Crystal record: Cu2AlIn5P4S4 (I-42m)

Cu2AlIn5P4S4 was modelled from CuIn3P2S2 (P-4m2; itself a constructed crystal) by replacing 16.7% of the In by Ga in an ordered pattern, then replacing Ga by Al.

The geometry is from HSE06 (VASP, 500 eV cutoff) under symmetry constraints. Values from r2SCAN (VASP) and the machine-learned potential MACE-MPA-0 follow a separate relaxation.

Computing times, on virtual CPUs of a shared AMD EPYC server
Method | k-points | One run
HSE06 (VASP) | 2×2×2 | 5.2 min on 16 CPUs
r2SCAN (VASP) | 4×4×4 | 4.1 min on 16 CPUs
MACE-MPA-0 | n/a | under 1 s on 1 CPU
One run is the wall time to compute the 16-atom cell from scratch, at fixed geometry with those k-points, plus any analysis of its bands, orbitals and charges, which differs between methods. Semilocal runs correct the energies, forces and stresses of HSE06 (VASP) for a coarse k-mesh, and a single run's time leaves them out.

The formation energy's elemental references include orthorhombic P and the S8 molecule. The HSE06 k-mesh is coarse, which can put its gap about 0.1 eV off.

Band gap (eV): HSE06 gives 1.42, r2SCAN gives 0.60
Formation energy (eV/atom): HSE06 gives −0.517, r2SCAN gives −0.545, MACE-MPA-0 gives −0.392
Volume per atom (Å³): HSE06 gives 22.83, r2SCAN gives 22.73, MACE-MPA-0 gives 23.46
Bulk modulus (GPa): MACE-MPA-0 gives 68

In HSE06 the gap is direct; the valence edge is mainly Cu d and S p.

At 0 K, MACE-MPA-0 finds no imaginary vibration in a supercell of 64 atoms.

The crystal is tetragonal (I-42m). Its primitive cell in extended XYZ format, in Å:
16
Lattice="-4.032 4.032 0 -4.032 -4.032 0 4.032 0 11.2337" pbc="T T T"
P -4.032 -2.118 4.216
P -4.032 2.118 4.216
P 1.914 0 7.018
P -1.914 0 7.018
S 0 2.041 10.012
S 0 -2.041 10.012
S -6.023 0 1.222
S -2.041 0 1.222
Cu 0 0 0.044
Cu 0 0 11.19
Al 0 0 5.617
In -4.032 0 5.617
In -2.016 -2.016 2.695
In -2.016 2.016 2.695
In -2.016 -2.016 8.539
In -2.016 2.016 8.539